Relaxed structures: BN on BiTeCl

In the stack, the two sheets are strained by up to about 3% to share a cell.

The stack (B21Bi7Cl7N21Te7), relaxed in r2SCAN+rVV10:
63
Lattice="11.351 0 0 5.6755 9.8303 0 0 0 20.7178" pbc="T T F"
Te 2.432 0.468 7.017
Te 9.729 1.872 7.017
Te 5.675 3.277 7.017
Te 12.973 4.681 7.017
Te 8.919 6.085 7.017
Te 4.865 7.49 7.017
Te 12.161 8.894 7.017
Bi 0 0 8.767
Bi 7.297 1.404 8.767
Bi 3.243 2.808 8.768
Bi 10.54 4.212 8.767
Bi 6.486 5.618 8.767
Bi 13.784 7.021 8.767
Bi 9.73 8.426 8.767
Cl 4.865 0.936 10.374
Cl 12.162 2.339 10.372
Cl 8.111 3.745 10.373
Cl 4.053 5.151 10.374
Cl 11.351 6.554 10.373
Cl 7.296 7.957 10.373
Cl 14.593 9.364 10.371
B 0.31 0.17 13.713
N 4.093 0.169 13.724
N 1.662 0.638 13.713
B 9.229 0.637 13.717
B 6.796 1.106 13.713
N 10.58 1.106 13.713
B 4.364 1.574 13.714
N 8.148 1.574 13.712
B 1.931 2.043 13.716
N 5.715 2.043 13.719
N 3.283 2.511 13.71
B 10.851 2.511 13.717
B 8.417 2.979 13.715
N 12.201 2.979 13.732
B 5.986 3.447 13.721
N 9.769 3.447 13.715
B 3.554 3.915 13.714
N 7.336 3.915 13.73
N 4.905 4.383 13.723
B 12.472 4.382 13.721
B 10.04 4.851 13.715
N 13.823 4.851 13.716
B 7.607 5.318 13.716
N 11.391 5.319 13.722
B 5.174 5.787 13.715
N 8.958 5.787 13.711
N 6.526 6.255 13.713
B 14.093 6.255 13.714
N 4.093 6.724 13.716
B 11.661 6.723 13.714
B 9.229 7.192 13.718
N 13.013 7.192 13.714
B 6.797 7.66 13.714
N 10.58 7.66 13.72
N 8.148 8.128 13.729
B 15.714 8.128 13.719
N 5.715 8.596 13.715
B 13.283 8.596 13.718
B 10.85 9.064 13.717
N 14.634 9.064 13.736
B 8.418 9.532 13.719
N 12.202 9.532 13.712
